Relaxed structures: P-4m2 InGaSb2(001) [zincblende (100)] on Fm-3m MgO(100)

4 cells of InGaSb2(001) on 9 of MgO(100), with [010] along [011]; the film is strained by −0.1% and −0.1% in the plane and +0.2% along its normal. The learned potential PET-MAD placed the film on the substrate, for up to three pairs of terminations. DFT then relaxed up to 6 Å on each side of the interface, with the rest of the substrate held and the rest of the film rigid, and the same atoms of each slab alone.

The interface (16 Ga, 16 In, 81 Mg, 81 O and 32 Sb atoms), relaxed in r2SCAN+rVV10:
226
Lattice="8.8772 0 0 0 8.8772 0 0 0 56" pbc="T T F"
O 1.477 1.479 6.643
O 4.436 1.479 6.643
O 7.396 1.479 6.643
O 1.477 4.438 6.643
O 4.436 4.438 6.643
O 7.396 4.438 6.643
O 1.477 7.397 6.643
O 4.436 7.397 6.643
O 7.396 7.397 6.643
Mg 2.956 0 6.659
Mg 5.915 0 6.659
Mg 8.875 0 6.659
Mg 2.956 2.959 6.659
Mg 5.915 2.959 6.659
Mg 8.875 2.959 6.659
Mg 2.956 5.918 6.659
Mg 5.915 5.918 6.659
Mg 8.875 5.918 6.659
Mg 1.477 1.479 8.747
Mg 4.436 1.479 8.747
Mg 7.395 1.479 8.747
Mg 1.477 4.439 8.747
Mg 4.436 4.439 8.747
Mg 7.395 4.439 8.747
Mg 1.477 7.397 8.747
Mg 4.436 7.397 8.747
Mg 7.395 7.397 8.747
O 2.956 -0.001 8.766
O 5.915 -0.001 8.766
O 8.874 -0.001 8.766
O 2.956 2.958 8.766
O 5.915 2.958 8.766
O 8.874 2.958 8.766
O 2.956 5.918 8.766
O 5.915 5.918 8.766
O 8.874 5.918 8.766
Mg 2.957 0 10.842
Mg 5.916 0 10.842
Mg 8.875 0 10.842
Mg 2.957 2.959 10.842
Mg 5.916 2.959 10.842
Mg 8.875 2.959 10.842
Mg 2.957 5.918 10.842
Mg 5.916 5.918 10.842
Mg 8.875 5.918 10.842
O 1.478 1.479 10.859
O 4.437 1.479 10.859
O 7.396 1.479 10.859
O 1.478 4.438 10.859
O 4.437 4.438 10.859
O 7.396 4.438 10.859
O 1.478 7.397 10.859
O 4.437 7.397 10.859
O 7.396 7.397 10.859
O 0 0 12.942
O 2.959 0 12.942
O 5.918 0 12.942
Mg 1.48 1.48 12.942
Mg 4.439 1.48 12.942
Mg 7.398 1.48 12.942
O 0 2.959 12.942
O 2.959 2.959 12.942
O 5.918 2.959 12.942
Mg 1.48 4.439 12.942
Mg 4.439 4.439 12.942
Mg 7.398 4.439 12.942
O 0 5.918 12.942
O 2.959 5.918 12.942
O 5.918 5.918 12.942
Mg 1.48 7.398 12.942
Mg 4.439 7.398 12.942
Mg 7.398 7.398 12.942
Mg 0 0 15.034
Mg 2.959 0 15.034
Mg 5.918 0 15.034
O 1.48 1.48 15.034
O 4.439 1.48 15.034
O 7.398 1.48 15.034
Mg 0 2.959 15.034
Mg 2.959 2.959 15.034
Mg 5.918 2.959 15.034
O 1.48 4.439 15.034
O 4.439 4.439 15.034
O 7.398 4.439 15.034
Mg 0 5.918 15.034
Mg 2.959 5.918 15.034
Mg 5.918 5.918 15.034
O 1.48 7.398 15.034
O 4.439 7.398 15.034
O 7.398 7.398 15.034
O 0 0 17.127
O 2.959 0 17.127
O 5.918 0 17.127
Mg 1.48 1.48 17.127
Mg 4.439 1.48 17.127
Mg 7.398 1.48 17.127
O 0 2.959 17.127
O 2.959 2.959 17.127
O 5.918 2.959 17.127
Mg 1.48 4.439 17.127
Mg 4.439 4.439 17.127
Mg 7.398 4.439 17.127
O 0 5.918 17.127
O 2.959 5.918 17.127
O 5.918 5.918 17.127
Mg 1.48 7.398 17.127
Mg 4.439 7.398 17.127
Mg 7.398 7.398 17.127
O 1.48 1.48 19.211
O 4.431 1.48 19.224
O 7.404 1.48 19.224
Mg 2.961 2.967 19.224
Mg 5.918 2.961 19.23
Mg 8.875 2.967 19.224
O 1.48 4.436 19.232
O 4.433 4.438 19.228
O 7.403 4.438 19.227
Mg 0.004 5.918 19.237
Mg 2.955 5.918 19.237
Mg 5.918 5.918 19.231
O 1.48 7.401 19.231
O 4.433 7.399 19.227
O 7.403 7.399 19.227
Mg 2.961 8.87 19.224
Mg 5.918 8.876 19.23
Mg 8.875 8.87 19.224
Mg 1.479 1.481 21.247
O 0.026 0.021 21.344
O 2.932 0.021 21.346
Mg 4.441 1.481 21.326
Mg 7.394 1.48 21.325
O 0.026 2.941 21.347
O 2.933 2.941 21.348
O 5.918 2.964 21.305
Mg 4.439 4.445 21.338
Mg 7.396 4.445 21.337
O 0.002 5.918 21.337
O 2.957 5.918 21.338
O 5.918 5.919 21.309
Mg 4.439 7.393 21.336
Mg 7.397 7.393 21.335
O 5.917 8.873 21.301
Mg 1.48 4.448 21.363
Mg 1.479 7.39 21.361
Mg 5.918 0.008 23.412
O 4.431 1.477 23.376
O 7.403 1.477 23.373
Mg 3.02 3.004 23.447
Mg 5.918 2.953 23.425
Mg 8.814 3.004 23.443
O 4.456 4.439 23.425
O 7.38 4.439 23.422
Mg 5.919 5.919 23.406
O 4.456 7.402 23.421
O 7.38 7.403 23.418
Mg 3.015 8.835 23.444
Mg 8.819 8.835 23.441
O 1.479 4.412 23.465
Mg 2.966 5.921 23.503
Mg 8.869 5.921 23.501
O 1.479 7.427 23.456
O 1.476 1.481 23.856
Ga 1.466 1.575 25.829
Sb 3.978 1.628 26.627
Sb 7.824 1.628 26.618
Sb 3.34 6.044 26.75
Sb 8.425 6.044 26.746
Ga 5.882 6.043 26.814
In 3.634 3.752 28.479
In 8.144 3.751 28.475
In 3.638 8.354 28.461
In 8.14 8.355 28.457
Sb 1.449 3.826 30.213
Sb 5.89 3.84 30.171
Sb 1.45 8.293 30.2
Sb 5.89 8.279 30.163
Ga 1.451 1.621 31.677
Ga 5.889 1.621 31.677
Ga 1.451 6.059 31.677
Ga 5.889 6.059 31.677
Sb 3.67 1.621 33.166
Sb 8.109 1.621 33.166
Sb 3.67 6.059 33.166
Sb 8.109 6.059 33.166
In 3.67 3.84 34.877
In 8.109 3.84 34.877
In 3.67 8.279 34.877
In 8.109 8.279 34.877
Sb 1.451 3.84 36.588
Sb 5.889 3.84 36.588
Sb 1.451 8.279 36.588
Sb 5.889 8.279 36.588
Ga 1.451 1.621 38.077
Ga 5.889 1.621 38.077
Ga 1.451 6.059 38.077
Ga 5.889 6.059 38.077
Sb 3.67 1.621 39.567
Sb 8.109 1.621 39.567
Sb 3.67 6.059 39.567
Sb 8.109 6.059 39.567
In 3.67 3.84 41.278
In 8.109 3.84 41.278
In 3.67 8.279 41.278
In 8.109 8.279 41.278
Sb 1.451 3.84 42.988
Sb 5.889 3.84 42.988
Sb 1.451 8.279 42.988
Sb 5.889 8.279 42.988
Ga 1.451 1.621 44.478
Ga 5.889 1.621 44.478
Ga 1.451 6.059 44.478
Ga 5.889 6.059 44.478
Sb 8.105 1.626 45.949
Sb 3.667 6.065 45.949
Sb 3.673 1.622 45.95
Sb 8.112 6.061 45.95
In 3.669 3.844 47.685
In 8.113 3.842 47.688
In 3.674 8.281 47.688
In 8.108 8.283 47.685
Ga 5.892 1.624 49.485
Sb 1.456 3.561 49.476
Sb 5.893 4.125 49.471
Ga 1.453 6.062 49.485
Sb 5.895 7.999 49.476
Sb 1.455 8.563 49.471

The strained slab of P-4m2 InGaSb2(001) [zincblende (100)] alone (16 Ga, 16 In and 32 Sb atoms), relaxed in r2SCAN+rVV10:
64
Lattice="8.8772 0 0 0 8.8772 0 0 0 35.84" pbc="T T F"
Ga 1.441 1.639 6.51
Sb 3.97 1.639 6.503
Sb 7.789 1.64 6.503
Sb 3.35 6.078 6.503
Ga 5.88 6.078 6.51
Sb 8.409 6.078 6.503
In 3.656 3.858 8.312
In 8.095 3.858 8.312
In 3.656 8.297 8.312
In 8.095 8.297 8.311
Sb 1.436 3.856 10.038
Sb 5.875 3.861 10.038
Sb 1.436 8.3 10.038
Sb 5.875 8.295 10.038
Ga 1.434 1.639 11.524
Ga 5.872 1.639 11.524
Ga 1.434 6.078 11.524
Ga 5.872 6.078 11.524
Sb 3.653 1.639 13.014
Sb 8.092 1.639 13.014
Sb 3.653 6.078 13.014
Sb 8.092 6.078 13.014
In 3.653 3.859 14.725
In 8.092 3.859 14.725
In 3.653 8.297 14.725
In 8.092 8.297 14.725
Sb 1.434 3.859 16.435
Sb 5.872 3.859 16.435
Sb 1.434 8.297 16.435
Sb 5.872 8.297 16.435
Ga 1.434 1.639 17.925
Ga 5.872 1.639 17.925
Ga 1.434 6.078 17.925
Ga 5.872 6.078 17.925
Sb 3.653 1.639 19.414
Sb 8.092 1.639 19.414
Sb 3.653 6.078 19.414
Sb 8.092 6.078 19.414
In 3.653 3.859 21.125
In 8.092 3.859 21.125
In 3.653 8.297 21.125
In 8.092 8.297 21.125
Sb 1.434 3.859 22.836
Sb 5.872 3.859 22.836
Sb 1.434 8.297 22.836
Sb 5.872 8.297 22.836
Ga 1.434 1.639 24.325
Ga 5.872 1.639 24.325
Ga 1.434 6.078 24.325
Ga 5.872 6.078 24.325
Sb 3.656 1.641 25.798
Sb 8.088 1.645 25.797
Sb 3.65 6.084 25.797
Sb 8.095 6.08 25.798
In 3.652 3.863 27.532
In 8.096 3.861 27.536
In 3.657 8.3 27.536
In 8.091 8.302 27.532
Ga 5.875 1.642 29.333
Sb 1.439 3.579 29.324
Sb 5.876 4.144 29.319
Ga 1.436 6.081 29.333
Sb 5.878 8.018 29.324
Sb 1.438 8.582 29.319

The interface (16 Ga, 16 In, 81 Mg, 81 O and 32 Sb atoms), relaxed in r2SCAN+rVV10:
226
Lattice="8.8772 0 0 0 8.8772 0 0 0 56" pbc="T T F"
O 1.477 1.479 6.747
O 4.436 1.479 6.747
O 7.396 1.479 6.747
O 1.477 4.438 6.747
O 4.436 4.438 6.747
O 7.396 4.438 6.747
O 1.477 7.397 6.747
O 4.436 7.397 6.747
O 7.396 7.397 6.747
Mg 2.956 0 6.763
Mg 5.915 0 6.763
Mg 8.875 0 6.763
Mg 2.956 2.959 6.763
Mg 5.915 2.959 6.763
Mg 8.875 2.959 6.763
Mg 2.956 5.918 6.763
Mg 5.915 5.918 6.763
Mg 8.875 5.918 6.763
O 2.956 -0.001 8.87
O 5.915 -0.001 8.87
O 8.874 -0.001 8.87
Mg 1.477 1.479 8.851
Mg 4.436 1.479 8.851
Mg 7.395 1.479 8.851
O 2.956 2.958 8.87
O 5.915 2.958 8.87
O 8.874 2.958 8.87
Mg 1.477 4.439 8.851
Mg 4.436 4.439 8.851
Mg 7.395 4.439 8.851
O 2.956 5.918 8.87
O 5.915 5.918 8.87
O 8.874 5.918 8.87
Mg 1.477 7.397 8.851
Mg 4.436 7.397 8.851
Mg 7.395 7.397 8.851
Mg 2.957 0 10.946
Mg 5.916 0 10.946
Mg 8.875 0 10.946
Mg 2.957 2.959 10.946
Mg 5.916 2.959 10.946
Mg 8.875 2.959 10.946
Mg 2.957 5.918 10.946
Mg 5.916 5.918 10.946
Mg 8.875 5.918 10.946
O 1.478 1.479 10.963
O 4.437 1.479 10.963
O 7.396 1.479 10.963
O 1.478 4.438 10.963
O 4.437 4.438 10.963
O 7.396 4.438 10.963
O 1.478 7.397 10.963
O 4.437 7.397 10.963
O 7.396 7.397 10.963
O 0 0 13.046
O 2.959 0 13.046
O 5.918 0 13.046
Mg 1.48 1.48 13.046
Mg 4.439 1.48 13.046
Mg 7.398 1.48 13.046
O 0 2.959 13.046
O 2.959 2.959 13.046
O 5.918 2.959 13.046
Mg 1.48 4.439 13.046
Mg 4.439 4.439 13.046
Mg 7.398 4.439 13.046
O 0 5.918 13.046
O 2.959 5.918 13.046
O 5.918 5.918 13.046
Mg 1.48 7.398 13.046
Mg 4.439 7.398 13.046
Mg 7.398 7.398 13.046
Mg 0 0 15.138
Mg 2.959 0 15.138
Mg 5.918 0 15.138
O 1.48 1.48 15.138
O 4.439 1.48 15.138
O 7.398 1.48 15.138
Mg 0 2.959 15.138
Mg 2.959 2.959 15.138
Mg 5.918 2.959 15.138
O 1.48 4.439 15.138
O 4.439 4.439 15.138
O 7.398 4.439 15.138
Mg 0 5.918 15.138
Mg 2.959 5.918 15.138
Mg 5.918 5.918 15.138
O 1.48 7.398 15.138
O 4.439 7.398 15.138
O 7.398 7.398 15.138
O 0 0 17.231
O 2.959 0 17.231
O 5.918 0 17.231
Mg 1.48 1.48 17.231
Mg 4.439 1.48 17.231
Mg 7.398 1.48 17.231
O 0 2.959 17.231
O 2.959 2.959 17.231
O 5.918 2.959 17.231
Mg 1.48 4.439 17.231
Mg 4.439 4.439 17.231
Mg 7.398 4.439 17.231
O 0 5.918 17.231
O 2.959 5.918 17.231
O 5.918 5.918 17.231
Mg 1.48 7.398 17.231
Mg 4.439 7.398 17.231
Mg 7.398 7.398 17.231
Mg 0 0.005 19.328
Mg 2.959 0.005 19.328
Mg 5.918 0.002 19.331
O 1.48 1.478 19.336
O 4.434 1.479 19.332
O 7.402 1.479 19.332
Mg 0.004 2.958 19.337
Mg 2.955 2.958 19.337
Mg 5.918 2.959 19.33
O 1.48 4.439 19.335
O 4.433 4.439 19.331
O 7.403 4.439 19.331
Mg 0 5.914 19.328
Mg 2.959 5.914 19.328
Mg 5.918 5.917 19.329
O 1.479 7.399 19.323
O 4.433 7.399 19.329
O 7.403 7.399 19.329
O 5.918 0.005 21.415
Mg 4.439 1.485 21.437
Mg 7.397 1.485 21.436
O 0.001 2.957 21.444
O 2.957 2.957 21.444
O 5.918 2.959 21.412
Mg 4.436 4.434 21.433
Mg 7.4 4.434 21.433
O 0.019 5.933 21.441
O 2.939 5.933 21.442
O 5.918 5.913 21.405
Mg 1.479 7.398 21.385
Mg 4.444 7.398 21.425
Mg 7.392 7.398 21.425
O 0.019 8.865 21.446
O 2.94 8.865 21.446
Mg 1.479 1.49 21.461
Mg 1.479 4.428 21.457
Mg 3.018 0.035 23.524
Mg 8.817 0.035 23.523
O 4.455 1.481 23.537
O 7.381 1.481 23.536
Mg 5.918 2.959 23.485
O 4.457 4.444 23.529
O 7.379 4.444 23.528
Mg 3.004 5.883 23.525
Mg 5.918 5.926 23.502
Mg 8.832 5.883 23.524
O 4.435 7.391 23.491
O 7.4 7.391 23.49
Mg 5.918 8.869 23.533
O 1.479 1.451 23.581
Mg 2.965 2.964 23.61
Mg 8.87 2.964 23.61
O 1.479 4.464 23.553
O 1.478 7.398 23.822
In 1.475 7.655 26.079
Sb 3.144 3.264 26.906
In 5.91 3.26 26.896
Sb 8.677 3.264 26.906
Sb 4.119 7.755 26.882
Sb 7.706 7.755 26.88
Ga 3.641 5.546 28.439
Ga 8.181 5.546 28.438
Ga 3.635 1.028 28.476
Ga 8.188 1.027 28.475
Sb 5.912 5.485 29.938
Sb 1.473 1.048 30.023
Sb 5.912 1.1 29.955
Sb 1.472 5.536 29.999
In 1.473 3.292 31.686
In 5.911 3.292 31.686
In 1.473 7.731 31.686
In 5.911 7.731 31.686
Sb 3.692 3.292 33.397
Sb 8.13 3.292 33.397
Sb 3.692 7.731 33.397
Sb 8.13 7.731 33.397
Ga 3.692 1.073 34.886
Ga 8.13 1.073 34.886
Ga 3.692 5.512 34.886
Ga 8.13 5.512 34.886
Sb 1.473 1.073 36.376
Sb 5.911 1.073 36.376
Sb 1.473 5.512 36.376
Sb 5.911 5.512 36.376
In 1.473 3.292 38.087
In 5.911 3.292 38.087
In 1.473 7.731 38.087
In 5.911 7.731 38.087
Sb 3.692 3.292 39.797
Sb 8.13 3.292 39.797
Sb 3.692 7.731 39.797
Sb 8.13 7.731 39.797
Ga 3.692 1.073 41.287
Ga 8.13 1.073 41.287
Ga 3.692 5.512 41.287
Ga 8.13 5.512 41.287
Sb 1.473 1.073 42.776
Sb 5.911 1.073 42.776
Sb 1.473 5.512 42.776
Sb 5.911 5.512 42.776
In 1.473 3.292 44.487
In 5.911 3.292 44.487
In 1.473 7.731 44.487
In 5.911 7.731 44.487
Sb 3.67 3.298 46.188
Sb 8.153 3.297 46.189
Sb 3.714 7.735 46.189
Sb 8.109 7.737 46.188
Ga 3.687 1.079 47.718
Ga 8.128 1.077 47.719
Ga 3.689 5.516 47.719
Ga 8.126 5.518 47.718
Sb 1.472 0.629 49.264
Sb 5.908 1.536 49.263
Sb 5.911 5.067 49.264
Sb 1.47 5.975 49.263
In 1.472 3.302 49.423
In 5.91 7.74 49.423

The strained slab of P-4m2 InGaSb2(001) [zincblende (100)] alone (16 Ga, 16 In and 32 Sb atoms), relaxed in r2SCAN+rVV10:
64
Lattice="8.8772 0 0 0 8.8772 0 0 0 35.84" pbc="T T F"
In 5.908 3.298 6.494
In 1.469 7.737 6.492
Sb 3.195 3.298 6.701
Sb 8.62 3.297 6.702
Sb 4.181 7.736 6.701
Sb 7.634 7.736 6.7
Ga 3.688 1.078 8.289
Ga 8.127 1.078 8.29
Ga 3.688 5.517 8.29
Ga 8.127 5.517 8.289
Sb 1.468 1.057 9.822
Sb 5.907 1.099 9.822
Sb 1.468 5.538 9.822
Sb 5.907 5.496 9.822
In 1.466 3.297 11.53
In 5.905 3.297 11.53
In 1.466 7.736 11.53
In 5.905 7.736 11.53
Sb 3.686 3.297 13.24
Sb 8.124 3.297 13.24
Sb 3.686 7.736 13.24
Sb 8.124 7.736 13.24
Ga 3.686 1.078 14.73
Ga 8.124 1.078 14.73
Ga 3.686 5.517 14.73
Ga 8.124 5.517 14.73
Sb 1.466 1.078 16.219
Sb 5.905 1.078 16.219
Sb 1.466 5.517 16.219
Sb 5.905 5.517 16.219
In 1.466 3.297 17.93
In 5.905 3.297 17.93
In 1.466 7.736 17.93
In 5.905 7.736 17.93
Sb 3.686 3.297 19.641
Sb 8.124 3.297 19.641
Sb 3.686 7.736 19.641
Sb 8.124 7.736 19.641
Ga 3.686 1.078 21.13
Ga 8.124 1.078 21.13
Ga 3.686 5.517 21.13
Ga 8.124 5.517 21.13
Sb 1.466 1.078 22.62
Sb 5.905 1.078 22.62
Sb 1.466 5.517 22.62
Sb 5.905 5.517 22.62
In 1.466 3.297 24.33
In 5.905 3.297 24.33
In 1.466 7.736 24.33
In 5.905 7.736 24.33
Sb 3.664 3.303 26.032
Sb 8.147 3.302 26.032
Sb 3.708 7.74 26.032
Sb 8.102 7.742 26.032
Ga 3.681 1.084 27.561
Ga 8.121 1.082 27.562
Ga 3.683 5.521 27.562
Ga 8.119 5.523 27.561
Sb 1.466 0.634 29.108
Sb 5.902 1.541 29.106
Sb 5.905 5.072 29.108
Sb 1.463 5.98 29.106
In 1.465 3.307 29.266
In 5.904 7.745 29.266
